Relaxed point defects in BaCsSiTe3 (C2/m)

Each is one defect in a periodic cell, named by the atoms that it adds and removes. Nearby atoms may have rearranged, and its site needn't be the most stable one. Unless it was free, the lattice is the bulk crystal's, which may come from another functional.

One interstitial Si atom (Ba8Cs8Si9Te24, charge -2), loosely relaxed in r2SCAN:
49
Lattice="-7.0778 -6.9988 9.5418 -7.0778 6.9988 9.5418 -9.4829 -6.9988 -9.5607" pbc="T T T"
Si -9.572 -6.986 -8.404
Cs -10.961 -4.408 -4.78
Te -9.435 -2.029 -2.172
Te -13.706 -5.061 -2.08
Te -10 -6.883 -1.997
Te -13.489 -9.206 -1.9
Si -12.396 -7.042 -1.186
Ba -4.05 -2.362 -0.127
Ba -16.522 -4.73 0.004
Ba -12.537 -2.302 -0.042
Ba -8.346 -4.376 0.15
Si -12.397 -7.01 1.182
Si -8.21 -0.028 1.196
Si -10.426 -0.573 1.337
Te -15.523 -11.881 1.917
Te -11.084 -8.997 2.011
Te -14.796 -7.09 2.01
Te -11.294 -4.882 1.961
Te -15.499 -2.083 1.96
Te -6.652 -1.925 2.046
Te -2.463 -0.023 2.017
Te -11.985 0.252 3.206
Cs -9.706 -2.318 4.54
Cs -13.786 -9.785 4.68
Cs -13.853 -4.419 4.743
Cs -5.595 -4.371 4.762
Cs -18.006 -2.548 4.824
Cs -9.664 2.622 4.777
Te -12.881 -7.056 7.38
Te -8.388 -4.963 7.444
Te -21.28 -6.879 7.497
Te -16.475 -4.913 7.537
Te -12.385 -2.083 7.514
Te -8.845 0.053 7.515
Te -8.18 4.901 7.495
Te -12.538 2.018 7.586
Si -15.268 -7.014 8.348
Si -11.239 0.003 8.346
Ba -7.05 -2.349 9.419
Ba -11.269 -4.724 9.515
Ba -15.323 -2.245 9.479
Ba -19.296 -4.925 9.824
Si -11.199 0.007 10.712
Te -14.155 -4.851 11.509
Te -9.96 -2.063 11.478
Te -9.946 2.042 11.539
Te -13.587 0.05 11.551
Cs -12.616 -2.509 14.271
Si -14.183 0.039 17.867

One interstitial Si atom (Ba8Cs8Si9Te24, charge -4), loosely relaxed in r2SCAN:
49
Lattice="-7.0778 -6.9988 9.5418 -7.0778 6.9988 9.5418 -9.4829 -6.9988 -9.5607" pbc="T T T"
Si -9.497 -6.908 -8.491
Cs -10.862 -4.601 -4.671
Te -9.369 -2.093 -1.993
Te -13.599 -8.984 -1.934
Te -13.534 -4.889 -1.867
Te -10.062 -7.157 -1.804
Si -12.429 -6.974 -0.77
Ba -4.128 -2.278 -0.088
Ba -8.289 -4.779 0.081
Ba -12.268 -2.171 0.076
Si -8.024 0.094 1.157
Si -12.55 -6.834 1.717
Te -15.474 -11.801 1.837
Te -6.894 -2.14 1.888
Te -15.447 -2.006 1.877
Te -2.413 0.116 1.858
Te -11.163 -9.086 1.991
Te -15.563 -6.99 2.034
Te -10.939 -4.541 2.048
Si -9.723 1.22 2.142
Te -12.024 0.106 2.593
Cs -13.789 -4.557 4.441
Cs -14.027 -9.4 4.473
Cs -9.683 -1.989 4.47
Cs -5.504 -4.366 4.68
Cs -17.981 -2.519 4.797
Cs -10.058 2.925 4.995
Te -12.749 -7.085 7.189
Te -16.4 -5.016 7.335
Te -8.145 -4.887 7.261
Te -21.169 -6.969 7.403
Te -12.622 -1.982 7.416
Te -8.983 0.112 7.488
Te -8.248 5.032 7.453
Te -12.575 2.096 7.554
Si -15.108 -7.02 8.288
Si -11.371 0.014 8.319
Ba -11.055 -4.618 9.077
Ba -7.107 -2.223 9.407
Ba -7.087 2.346 9.488
Ba -19.306 -4.686 9.569
Ba -15.397 -2.725 9.805
Si -11.275 -0.059 10.693
Te -13.403 -5.117 11.376
Te -10.07 -2.162 11.401
Te -10.073 2.053 11.444
Te -13.617 -0.107 11.641
Cs -12.615 -2.74 14.309
Si -14.074 0.079 17.781

One interstitial Si atom (Ba8Cs8Si9Te24, charge +1, atomic moments summing to 0.4 μB), loosely relaxed in r2SCAN:
49
Lattice="-7.0778 -6.9988 9.5418 -7.0778 6.9988 9.5418 -9.4829 -6.9988 -9.5607" pbc="T T T"
Si -9.381 -7 -8.387
Cs -10.902 -4.416 -4.795
Te -13.747 -9.08 -2.081
Te -13.745 -4.913 -2.081
Te -9.472 -2.051 -2.033
Te -10.292 -7.002 -1.499
Si -12.83 -6.997 -1.053
Ba -8.022 -4.56 -0.06
Ba -12.392 -2.29 -0.102
Ba -4.046 -2.295 0.018
Si -9.854 -7 1.222
Si -8.23 -0.002 1.155
Si -13.012 -6.998 1.344
Te -11.353 -9.012 1.932
Te -11.349 -4.988 1.943
Te -15.234 -11.943 1.978
Te -15.242 -2.061 1.978
Te -6.979 -2.027 2.006
Te -10.624 0.005 1.963
Te -2.274 0 2.044
Te -15.368 -7.001 2.209
Cs -5.614 -4.508 4.701
Cs -17.98 -2.581 4.748
Cs -9.658 -2.518 4.739
Cs -9.656 2.519 4.738
Cs -13.888 -9.552 4.801
Cs -13.881 -4.454 4.803
Te -21.226 -7.003 7.452
Te -12.925 -7.006 7.515
Te -16.547 -4.952 7.508
Te -8.28 -4.972 7.493
Te -12.291 -2.063 7.508
Te -8.708 -0.007 7.479
Te -12.291 2.062 7.513
Te -8.291 4.975 7.493
Si -15.311 -7.001 8.332
Si -11.071 -0.001 8.35
Ba -19.471 -4.711 9.43
Ba -11.122 -4.711 9.548
Ba -15.099 -2.437 9.48
Ba -7.107 -2.389 9.519
Ba -7.106 2.386 9.514
Si -11.055 -0.001 10.72
Te -13.47 0.002 11.427
Te -14.053 -4.978 11.544
Te -9.921 -2.086 11.564
Te -9.912 2.078 11.567
Cs -12.698 -2.497 14.243
Si -14.123 -0.002 17.885

One interstitial Si atom (Ba8Cs8Si9Te24, charge +3, atomic moments summing to 0.5 μB), loosely relaxed in r2SCAN:
49
Lattice="-7.0778 -6.9988 9.5418 -7.0778 6.9988 9.5418 -9.4829 -6.9988 -9.5607" pbc="T T T"
Si -9.388 -7.002 -8.379
Cs -10.903 -4.469 -4.8
Te -9.619 -1.963 -2.109
Te -13.644 -9.074 -2.033
Te -13.619 -4.907 -2.027
Te -10.104 -7.005 -1.338
Si -12.687 -6.997 -1.062
Ba -8.082 -4.31 -0.198
Ba -4.031 -2.242 -0.056
Ba -16.488 -9.49 0.023
Ba -16.485 -4.532 0.004
Ba -12.402 -2.233 -0.022
Si -8.202 -0.005 1.156
Si -12.863 -7.003 1.287
Si -9.776 -6.989 1.417
Te -15.216 -11.984 2.034
Te -15.242 -2.036 2.033
Te -6.93 -2.022 2.005
Te -10.569 0.014 2.031
Te -2.294 0.012 2.014
Te -11.385 -9.011 2.061
Te -11.381 -4.995 2.059
Te -15.154 -7.002 2.181
Cs -5.614 -4.54 4.693
Cs -14.013 -9.567 4.798
Cs -14.001 -4.461 4.807
Cs -17.972 -2.504 4.76
Cs -9.586 -2.53 4.767
Cs -9.547 2.513 4.774
Te -12.429 -2.11 7.393
Te -12.383 2.119 7.388
Te -21.191 -7.003 7.463
Te -12.995 -7.028 7.457
Te -16.652 -4.999 7.456
Te -8.229 -4.968 7.492
Te -8.24 4.962 7.501
Te -8.849 -0.024 7.848
Si -11.455 -0.005 8.237
Si -15.366 -7 8.324
Ba -11.113 -4.776 9.44
Ba -15.157 -2.676 9.428
Ba -19.47 -4.751 9.496
Si -10.267 -0.009 10.208
Te -9.962 -2.103 11.463
Te -9.935 2.069 11.482
Te -13.96 -5.021 11.555
Te -14.424 0.045 11.566
Cs -12.712 -2.425 14.226
Si -14.08 -0.004 17.892

One interstitial Si atom (Ba8Cs8Si9Te24, charge -1, atomic moments summing to 0.3 μB), relaxed in r2SCAN:
49
Lattice="-7.0778 -6.9988 9.5418 -7.0778 6.9988 9.5418 -9.4829 -6.9988 -9.5607" pbc="T T T"
Si -9.565 -6.992 -8.395
Cs -10.969 -4.404 -4.784
Te -13.7 -5.033 -2.07
Te -9.406 -2.045 -2.119
Te -10.012 -6.904 -2.011
Te -13.523 -9.173 -1.924
Si -12.404 -7.025 -1.196
Ba -4.066 -2.351 -0.1
Ba -16.547 -4.728 -0.006
Ba -12.535 -2.329 -0.046
Ba -8.312 -4.512 0.079
Si -12.395 -7.005 1.17
Si -8.127 0.015 1.174
Si -10.372 -0.529 1.367
Te -15.508 -11.885 1.928
Te -11.104 -9.004 2
Te -14.785 -7.067 2.002
Te -11.248 -4.906 1.975
Te -15.482 -2.084 1.954
Te -6.788 -1.98 2.024
Te -2.461 -0.016 2.012
Te -11.932 0.273 3.16
Cs -13.807 -9.736 4.692
Cs -13.897 -4.426 4.739
Cs -9.73 -2.416 4.653
Cs -5.584 -4.397 4.767
Cs -18.009 -2.545 4.802
Cs -9.658 2.642 4.786
Te -12.866 -7.026 7.382
Te -21.271 -6.91 7.503
Te -8.36 -4.961 7.456
Te -12.413 -2.072 7.511
Te -8.849 0.033 7.507
Te -8.21 4.916 7.506
Te -16.51 -4.944 7.578
Te -12.511 2.032 7.565
Si -15.228 -7.017 8.331
Si -11.239 0.002 8.34
Ba -7.058 -2.335 9.439
Ba -11.232 -4.695 9.509
Ba -15.334 -2.258 9.481
Ba -19.396 -4.838 9.757
Si -11.202 0.006 10.706
Te -14.112 -4.844 11.521
Te -9.953 -2.049 11.484
Te -13.588 0.03 11.548
Te -9.971 2.055 11.532
Cs -12.614 -2.5 14.288
Si -14.179 0.03 17.88

One interstitial Te atom (Ba8Cs8Si8Te25, charge +2), loosely relaxed in r2SCAN:
49
Lattice="-7.0778 -6.9988 9.5418 -7.0778 6.9988 9.5418 -9.4829 -6.9988 -9.5607" pbc="T T T"
Si -9.482 -7.06 -8.372
Cs -10.977 -4.569 -4.778
Te -9.617 -1.975 -2.106
Te -10.003 -6.974 -1.965
Te -13.716 -4.974 -1.999
Te -13.528 -9.074 -1.782
Si -12.384 -6.932 -1.163
Ba -8.371 -4.498 -0.108
Ba -4.157 -2.351 -0.12
Ba -12.491 -2.272 -0.064
Ba -16.541 -9.399 0.033
Si -12.415 -6.718 1.178
Si -8.249 -0.025 1.157
Te -15.328 -12.01 2.023
Te -11.031 -8.805 2.032
Te -11.213 -4.734 2.023
Te -15.344 -2.111 1.997
Te -6.99 -2.056 1.971
Te -10.621 -0.068 2.034
Te -2.386 -0.114 2.009
Te -14.731 -7.038 2.064
Cs -13.958 -9.656 4.821
Cs -13.928 -4.452 4.772
Cs -18.004 -2.553 4.809
Cs -9.667 -2.571 4.789
Cs -9.633 2.379 4.81
Cs -5.594 -4.137 5.002
Te -13.024 -7.049 7.444
Te -21.256 -6.944 7.479
Te -12.41 -2.189 7.479
Te -12.496 1.934 7.53
Te -8.258 4.906 7.518
Te -8.312 -4.973 7.554
Te -16.599 -4.912 7.574
Te -8.846 -0.07 7.61
Si -15.39 -7.004 8.334
Si -11.27 -0.114 8.285
Ba -15.222 -2.384 9.421
Ba -11.21 -4.833 9.502
Ba -19.463 -4.802 9.594
Ba -7.14 2.29 9.609
Si -11.137 -0.189 10.64
Te -14.105 -4.964 11.503
Te -10.03 -2.191 11.559
Te -10.292 1.968 11.567
Te -13.576 0.373 11.666
Te -15.863 -0.878 12.977
Cs -12.599 -2.606 14.36
Si -14.148 -0.013 17.905

One interstitial Te atom (Ba8Cs8Si8Te25, charge +4), loosely relaxed in r2SCAN:
49
Lattice="-7.0778 -6.9988 9.5418 -7.0778 6.9988 9.5418 -9.4829 -6.9988 -9.5607" pbc="T T T"
Si -9.569 -7.019 -8.44
Cs -11.053 -4.389 -4.76
Te -13.714 -8.981 -2.105
Te -10.049 -7.008 -2.117
Te -13.667 -4.953 -2.078
Te -9.474 -2.117 -2.132
Si -12.418 -6.988 -1.246
Ba -8.232 -4.768 -0.098
Ba -12.336 -2.447 -0.135
Ba -4.037 -2.49 0.037
Si -7.251 -0.012 0.624
Si -12.392 -6.994 1.119
Te -11.189 -9.069 1.932
Te -6.979 -2.107 1.889
Te -14.756 -6.972 2.017
Te -11.152 -4.951 1.954
Te -2.369 0.006 2.043
Te -15.233 -12.056 2.108
Te -15.243 -1.965 2.128
Te -11.139 0.022 2.251
Te -13.571 0.017 3.428
Cs -5.503 -4.525 4.718
Cs -13.726 -9.347 4.811
Cs -13.746 -4.644 4.841
Cs -9.582 -2.707 4.795
Cs -18.119 -2.613 4.793
Cs -9.574 2.729 4.799
Te -16.553 -4.907 7.428
Te -12.431 -2.022 7.366
Te -8.795 -0.008 7.407
Te -12.419 2.019 7.36
Te -21.134 -7.024 7.535
Te -8.135 -4.917 7.693
Te -8.172 4.928 7.671
Te -12.942 -7.013 7.841
Si -15.565 -7.015 8.235
Si -11.182 -0.004 8.258
Ba -19.45 -4.522 9.341
Ba -7.032 2.155 9.439
Ba -15.321 -2.257 9.466
Ba -7.048 -2.134 9.48
Ba -11.12 -4.524 9.553
Si -11.138 -0.006 10.641
Te -14.052 -4.923 11.441
Te -9.881 -2.01 11.521
Te -13.517 -0.006 11.481
Te -9.849 1.984 11.509
Cs -12.611 -2.515 14.243
Si -14.019 -0.008 17.862

One interstitial Te atom (Ba8Cs8Si8Te25, charge -2), relaxed in r2SCAN:
49
Lattice="-7.0778 -6.9988 9.5418 -7.0778 6.9988 9.5418 -9.4829 -6.9988 -9.5607" pbc="T T T"
Si -9.48 -7.001 -8.342
Cs -10.823 -4.446 -4.749
Te -13.641 -9.08 -2.218
Te -13.638 -4.925 -2.218
Te -10.076 -7.002 -1.884
Te -9.387 -2.134 -1.826
Si -12.534 -7.003 -1.264
Ba -12.445 -2.258 -0.16
Ba -4.168 -2.404 0.154
Ba -8.351 -4.905 0.521
Si -12.729 -7.001 1.101
Si -8.287 -0.003 1.285
Te -11.675 -4.842 1.848
Te -15.288 -11.946 1.942
Te -11.676 -9.16 1.851
Te -15.29 -2.058 1.938
Te -15.078 -7 2.013
Te -10.698 -0.003 2.042
Te -7.068 -2.041 2.137
Te -2.369 -0.005 2.11
Te -8.889 -7.003 3.42
Cs -5.845 -4.62 4.713
Cs -9.864 -2.87 4.698
Cs -9.861 2.865 4.699
Cs -17.903 -2.563 4.793
Cs -13.94 -9.534 4.87
Cs -13.934 -4.47 4.87
Te -8.634 -0.007 7.12
Te -21.399 -7.003 7.456
Te -12.926 -7.007 7.64
Te -8.432 -4.954 7.628
Te -12.357 -2.029 7.631
Te -12.355 2.02 7.629
Te -8.434 4.954 7.625
Te -16.467 -4.882 7.709
Si -10.922 -0.005 8.232
Si -15.314 -7.005 8.468
Ba -19.524 -4.748 9.382
Ba -7.009 -2.335 9.388
Ba -7.01 2.33 9.384
Ba -11.246 -4.608 9.695
Ba -15.429 -2.102 10.061
Si -10.751 -0.007 10.582
Te -13.094 -0.001 11.472
Te -9.658 -2.089 11.556
Te -9.66 2.075 11.557
Te -14.143 -4.965 11.678
Cs -12.92 -2.385 14.256
Si -14.277 -0.001 17.943

One interstitial Te atom (Ba8Cs8Si8Te25, charge -4), relaxed in r2SCAN:
49
Lattice="-7.0778 -6.9988 9.5418 -7.0778 6.9988 9.5418 -9.4829 -6.9988 -9.5607" pbc="T T T"
Si -9.515 -7.002 -8.492
Cs -10.777 -4.53 -4.776
Te -13.487 -9.02 -2.056
Te -13.506 -4.997 -2.102
Te -9.316 -2.083 -2.035
Te -9.964 -6.991 -1.924
Si -12.329 -6.992 -0.773
Ba -12.45 -2.075 -0.47
Ba -16.42 -9.293 -0.123
Ba -16.386 -4.734 -0.108
Ba -4.147 -2.425 -0.004
Ba -8.553 -4.777 0.418
Si -8.222 -0.001 1.134
Te -15.294 -11.987 1.806
Te -11.565 -9.82 1.846
Si -12.087 -6.977 1.846
Te -11.711 -4.194 1.755
Te -15.265 -2.001 1.789
Te -10.592 -0.054 1.87
Te -15.204 -7.032 1.96
Te -6.974 -2.015 2.01
Te -2.41 -0.006 1.967
Te -9.451 -6.91 3.025
Cs -13.882 -9.331 4.577
Cs -13.925 -4.714 4.58
Cs -9.898 -2.749 4.611
Cs -5.728 -4.341 4.668
Cs -9.874 2.572 4.655
Cs -17.85 -2.462 4.778
Te -21.536 -6.969 7.161
Te -8.778 -0.032 7.291
Te -12.835 -6.995 7.513
Te -16.398 -4.879 7.543
Te -8.457 -4.913 7.484
Te -8.418 4.891 7.479
Te -12.492 -2.03 7.583
Te -12.488 2.012 7.586
Si -7.269 -6.998 8.24
Si -15.237 -6.985 8.312
Si -11.118 -0.013 8.295
Ba -19.516 -4.908 9.169
Ba -11.246 -4.583 9.557
Ba -15.605 -2.159 9.992
Si -10.977 0.003 10.665
Te -9.824 -2.097 11.531
Te -13.336 0.034 11.54
Te -9.798 2.096 11.519
Te -14.074 -4.973 11.562
Cs -12.806 -2.6 14.203

One interstitial Te atom (Ba8Cs8Si8Te25, charge +3, atomic moments summing to 0.6 μB), relaxed in r2SCAN:
49
Lattice="-7.0778 -6.9988 9.5418 -7.0778 6.9988 9.5418 -9.4829 -6.9988 -9.5607" pbc="T T T"
Si -9.505 -6.736 -8.43
Cs -11.046 -4.466 -4.829
Te -10.01 -6.932 -2.119
Te -13.715 -5.037 -2.075
Te -9.499 -2.129 -2.118
Te -13.55 -9.097 -2.036
Si -12.378 -7.012 -1.238
Ba -12.419 -2.403 -0.219
Ba -3.988 -2.435 -0.129
Ba -16.496 -4.844 0.021
Ba -8.267 -4.708 -0.016
Si -7.304 0.004 0.663
Si -12.356 -7.005 1.13
Te -11.258 -4.88 1.938
Te -6.832 -2.071 1.899
Te -15.41 -11.747 2.046
Te -11.02 -8.962 2.004
Te -14.728 -7.125 1.988
Te -15.233 -1.809 2.033
Te -2.354 -0.042 1.971
Te -11.025 -0.131 2.156
Te -13.257 -0.658 3.637
Cs -5.516 -4.48 4.747
Cs -9.608 -2.638 4.72
Cs -9.633 2.637 4.74
Cs -13.779 -9.558 4.758
Cs -13.821 -4.601 4.78
Cs -18.08 -2.549 4.784
Te -12.355 -2.044 7.42
Te -8.794 0.08 7.431
Te -12.482 1.992 7.404
Te -21.143 -6.86 7.545
Te -8.311 -5.002 7.482
Te -16.733 -4.929 7.512
Te -8.035 4.876 7.676
Te -13.033 -6.948 7.804
Si -15.64 -7.006 8.268
Si -11.166 0.026 8.282
Ba -15.318 -2.26 9.395
Ba -7.03 -2.284 9.351
Ba -11.094 -4.571 9.595
Ba -19.532 -4.561 9.665
Si -11.174 0.017 10.65
Te -14.06 -4.882 11.435
Te -9.84 -1.945 11.484
Te -13.549 -0.027 11.492
Te -9.947 2.052 11.513
Cs -12.546 -2.437 14.304
Si -14.047 0.054 17.87

One interstitial Te atom (Ba8Cs8Si8Te25, charge +1, atomic moments summing to 0.6 μB), loosely relaxed in r2SCAN:
49
Lattice="-7.0778 -6.9988 9.5418 -7.0778 6.9988 9.5418 -9.4829 -6.9988 -9.5607" pbc="T T T"
Si -9.455 -7.025 -8.365
Cs -10.957 -4.512 -4.774
Te -13.695 -4.955 -2.071
Te -9.555 -2.045 -2.021
Te -13.592 -9.083 -1.88
Te -10.051 -7.014 -1.947
Si -12.45 -6.954 -1.19
Ba -12.466 -2.295 -0.066
Ba -16.555 -9.369 0.007
Ba -8.331 -4.638 -0.013
Ba -4.135 -2.35 -0.001
Si -12.537 -6.779 1.16
Si -8.247 -0.044 1.185
Te -15.307 -11.97 2.018
Te -11.346 -8.944 2.034
Te -11.288 -4.81 2.002
Te -15.313 -2.079 1.992
Te -7.034 -2.101 2.005
Te -2.354 -0.05 2.036
Te -10.634 -0.044 2.03
Te -14.858 -6.998 2.063
Cs -13.917 -4.434 4.818
Cs -17.992 -2.555 4.797
Cs -9.732 -2.577 4.791
Cs -9.666 2.44 4.799
Cs -13.977 -9.647 4.87
Cs -5.568 -4.308 4.859
Te -21.263 -6.984 7.474
Te -12.983 -7.04 7.504
Te -8.294 -4.957 7.541
Te -8.784 -0.034 7.524
Te -8.304 4.942 7.544
Te -16.584 -4.955 7.579
Te -12.396 -2.098 7.578
Te -12.423 2.005 7.572
Si -11.167 -0.035 8.347
Si -15.359 -7.028 8.365
Ba -19.486 -4.797 9.538
Ba -11.184 -4.761 9.535
Ba -15.268 -2.379 9.526
Ba -7.082 2.334 9.533
Si -11.032 -0.053 10.708
Te -14.077 -5.007 11.53
Te -13.462 0.228 11.543
Te -9.96 -2.133 11.58
Te -9.945 2.029 11.589
Te -16.077 -0.988 12.738
Cs -12.705 -2.535 14.283
Si -14.156 -0.008 17.91

One interstitial Te atom (Ba8Cs8Si8Te25, charge -1, atomic moments summing to 0.5 μB), relaxed in r2SCAN:
49
Lattice="-7.0778 -6.9988 9.5418 -7.0778 6.9988 9.5418 -9.4829 -6.9988 -9.5607" pbc="T T T"
Si -9.483 -7.003 -8.358
Cs -10.826 -4.469 -4.732
Te -13.637 -9.079 -2.171
Te -13.638 -4.928 -2.178
Te -10.071 -6.999 -1.89
Te -9.416 -2.111 -1.853
Si -12.519 -7.002 -1.247
Ba -12.445 -2.272 -0.125
Ba -4.156 -2.368 0.132
Ba -8.362 -4.828 0.388
Si -12.706 -7.003 1.115
Si -8.282 -0.004 1.278
Te -15.306 -11.948 1.945
Te -11.596 -9.128 1.891
Te -11.595 -4.878 1.891
Te -15.303 -2.057 1.943
Te -15.064 -6.999 2.005
Te -10.692 -0.005 2.041
Te -7.063 -2.045 2.128
Te -2.368 -0.007 2.102
Te -8.766 -7.006 3.303
Cs -5.76 -4.573 4.712
Cs -9.867 -2.758 4.729
Cs -9.865 2.752 4.73
Cs -17.903 -2.542 4.81
Cs -13.973 -9.538 4.853
Cs -13.97 -4.468 4.854
Te -8.718 -0.005 7.26
Te -21.374 -6.999 7.458
Te -12.935 -7.005 7.618
Te -8.416 -4.956 7.585
Te -8.413 4.955 7.58
Te -16.488 -4.891 7.694
Te -12.402 -2.043 7.656
Te -12.399 2.032 7.656
Si -11.027 -0.007 8.302
Si -15.32 -7.003 8.459
Ba -19.521 -4.736 9.421
Ba -7.016 -2.352 9.407
Ba -7.016 2.346 9.401
Ba -11.235 -4.644 9.675
Ba -15.438 -2.176 9.928
Si -10.751 -0.006 10.654
Te -13.163 -0.003 11.369
Te -9.7 -2.093 11.586
Te -9.696 2.08 11.584
Te -14.14 -4.961 11.668
Cs -12.835 -2.431 14.255
Si -14.26 -0.001 17.923

One interstitial Te atom (Ba8Cs8Si8Te25, charge -3, atomic moments summing to 0.5 μB), relaxed in r2SCAN:
49
Lattice="-7.0778 -6.9988 9.5418 -7.0778 6.9988 9.5418 -9.4829 -6.9988 -9.5607" pbc="T T T"
Si -9.521 -7.001 -8.483
Cs -10.797 -4.516 -4.812
Te -13.475 -9.019 -2.07
Te -13.493 -5.007 -2.105
Te -9.909 -6.997 -2.007
Te -9.358 -2.078 -2.016
Si -12.26 -7 -0.943
Ba -12.467 -2.075 -0.436
Ba -16.391 -9.275 -0.087
Ba -16.365 -4.741 -0.073
Ba -4.147 -2.413 -0.001
Ba -8.534 -4.765 0.378
Si -8.236 -0.002 1.148
Si -12.072 -6.991 1.564
Te -15.296 -11.989 1.817
Te -11.713 -9.734 1.809
Te -11.789 -4.26 1.763
Te -15.273 -2.001 1.806
Te -10.618 -0.034 1.889
Te -14.869 -7.025 1.98
Te -6.993 -2.021 2.016
Te -2.415 -0.008 1.973
Te -9.584 -6.95 2.884
Cs -9.904 -2.723 4.634
Cs -13.903 -9.49 4.698
Cs -13.934 -4.544 4.693
Cs -5.678 -4.324 4.69
Cs -17.864 -2.479 4.739
Cs -9.896 2.611 4.659
Te -21.526 -6.978 7.167
Te -8.787 -0.014 7.364
Te -12.863 -6.995 7.512
Te -8.419 -4.889 7.512
Te -8.389 4.872 7.506
Te -16.434 -4.886 7.563
Te -12.499 -2.029 7.611
Te -12.505 2.014 7.609
Si -15.259 -6.988 8.326
Si -7.256 -6.999 8.25
Si -11.142 -0.007 8.327
Ba -19.535 -4.931 9.174
Ba -11.239 -4.595 9.565
Ba -15.595 -2.194 9.944
Si -10.995 0.005 10.694
Te -9.8 -2.08 11.533
Te -9.783 2.084 11.525
Te -14.089 -4.973 11.572
Te -13.351 0.024 11.57
Cs -12.769 -2.628 14.221

Cs in place of one Si atom (Ba8Cs9Si7Te24, charge +1), loosely relaxed in r2SCAN:
48
Lattice="-7.0778 -6.9988 9.5418 -7.0778 6.9988 9.5418 -9.4829 -6.9988 -9.5607" pbc="T T T"
Cs -10.828 -4.113 -4.9
Te -10.035 -6.998 -2.262
Te -13.65 -9.036 -2.227
Te -13.653 -4.965 -2.223
Te -9.572 -2.035 -1.991
Si -12.413 -7.001 -1.38
Ba -8.29 -4.691 -0.115
Ba -12.522 -2.525 0.01
Ba -4.232 -2.368 0.208
Si -12.299 -7.005 1.015
Si -8.468 0.003 1.307
Te -1.767 -0.005 1.369
Te -11.046 -8.98 1.902
Te -11.045 -5.035 1.91
Te -14.75 -7.007 1.995
Te -10.929 -0.001 2.012
Te -7.249 -2.077 2.078
Te -14.986 -10.188 2.183
Te -14.986 -3.786 2.186
Cs -14.8 0.001 3.223
Cs -17.904 -2.882 4.641
Cs -9.932 -2.544 4.65
Cs -9.933 2.544 4.645
Cs -5.704 -4.586 4.815
Cs -13.271 -9.137 5.113
Cs -13.278 -4.855 5.111
Te -8.743 -4.971 7.331
Te -8.972 0.006 7.267
Te -8.75 4.979 7.322
Te -16.647 -4.959 7.548
Te -12.478 -2.065 7.506
Te -12.489 2.062 7.503
Te -13.069 -6.995 8.05
Si -11.279 0.002 8.292
Te -21.913 -7.007 8.447
Si -15.54 -6.996 8.503
Si -7.885 -6.999 8.556
Ba -7.269 -2.339 9.124
Ba -7.272 2.354 9.135
Ba -15.364 -2.306 9.421
Ba -19.601 -4.485 9.544
Ba -11.306 -4.63 9.756
Si -11.245 0.002 10.655
Te -9.961 -1.991 11.486
Te -13.619 -0.001 11.486
Te -9.968 1.996 11.494
Te -14.328 -4.916 11.621
Cs -12.781 -2.415 14.358

Cs in place of one Si atom (Ba8Cs9Si7Te24, charge +3), loosely relaxed in r2SCAN:
48
Lattice="-7.0778 -6.9988 9.5418 -7.0778 6.9988 9.5418 -9.4829 -6.9988 -9.5607" pbc="T T T"
Cs -11.014 -4.303 -4.912
Te -13.748 -9.096 -2.246
Te -10.11 -7.044 -2.221
Te -13.695 -4.935 -2.203
Te -9.788 -1.874 -2.001
Si -12.536 -7.041 -1.493
Ba -8.279 -4.61 -0.256
Ba -12.349 -2.723 0.19
Ba -4.236 -2.344 0.317
Si -12.552 -6.979 0.881
Si -8.477 0.058 1.253
Te -1.64 -0.054 1.445
Te -12.047 -9.345 1.833
Te -14.393 -10.863 1.897
Te -14.845 -6.493 1.984
Te -10.813 -5.58 1.955
Te -7.338 -2.074 1.993
Te -10.931 0.057 1.964
Te -15.006 -3.75 2.255
Cs -14.066 -0.117 4.471
Cs -18.022 -2.738 4.601
Cs -9.914 2.643 4.636
Cs -5.735 -4.508 4.696
Cs -9.75 -2.423 4.803
Cs -13.987 -9.109 5.135
Cs -12.989 -4.88 5.127
Te -9.081 5.262 7.214
Te -16.377 -4.809 7.398
Te -8.875 0.144 7.375
Te -12.456 2.137 7.443
Te -12.534 -1.978 7.532
Te -8.36 -4.757 7.583
Te -13.037 -7.118 7.966
Si -11.237 0.074 8.274
Te -21.961 -7.621 8.354
Si -15.497 -6.93 8.44
Si -7.867 -7.014 8.593
Ba -19.533 -5.096 8.86
Ba -7.305 2.857 8.974
Ba -7.166 -2.053 9.416
Ba -15.44 -2.236 9.557
Ba -11.234 -4.674 9.689
Si -11.201 0.062 10.638
Te -13.6 0.143 11.418
Te -9.814 1.998 11.439
Te -10.029 -2.001 11.512
Te -14.294 -4.898 11.591
Cs -12.861 -2.311 14.308

Cs in place of one Si atom (Ba8Cs9Si7Te24, charge -1), relaxed in r2SCAN:
48
Lattice="-7.0778 -6.9988 9.5418 -7.0778 6.9988 9.5418 -9.4829 -6.9988 -9.5607" pbc="T T T"
Cs -11.005 -4.441 -5.015
Te -10.017 -6.993 -2.201
Te -13.629 -9.067 -2.113
Te -13.635 -4.932 -2.116
Te -9.665 -2.04 -2.024
Si -12.415 -6.997 -1.323
Ba -8.336 -4.641 -0.102
Ba -16.549 -9.438 -0.015
Ba -16.552 -4.565 -0.01
Ba -4.188 -2.322 -0.021
Ba -12.627 -2.348 0.122
Si -12.366 -6.999 1.049
Si -8.365 0.001 1.201
Te -1.867 0.002 1.195
Te -14.763 -7.002 1.783
Te -11.106 -9.007 1.914
Te -11.11 -4.99 1.917
Te -7.111 -2.059 1.988
Te -10.754 -0.001 2.06
Te -15.188 -11.486 2.227
Te -15.186 -2.511 2.222
Cs -18.09 -2.528 4.512
Cs -14.054 0.001 4.586
Cs -13.825 -9.213 4.718
Cs -13.831 -4.786 4.717
Cs -9.785 -2.578 4.693
Cs -9.784 2.576 4.696
Cs -5.621 -4.588 4.847
Te -8.576 -4.902 7.32
Te -8.573 4.893 7.319
Te -16.752 -4.961 7.516
Te -12.474 -2.065 7.472
Te -8.868 -0.002 7.481
Te -12.476 2.065 7.474
Te -13.105 -6.997 7.689
Te -21.802 -6.996 7.981
Si -11.241 0 8.296
Si -15.538 -6.997 8.375
Si -7.756 -7.002 8.472
Ba -15.416 -2.356 9.428
Ba -11.267 -4.675 9.524
Ba -19.704 -4.65 9.669
Si -11.298 0 10.663
Te -14.194 -4.934 11.526
Te -10.064 -2.038 11.489
Te -13.685 -0.002 11.48
Te -10.068 2.041 11.489
Cs -12.705 -2.412 14.387
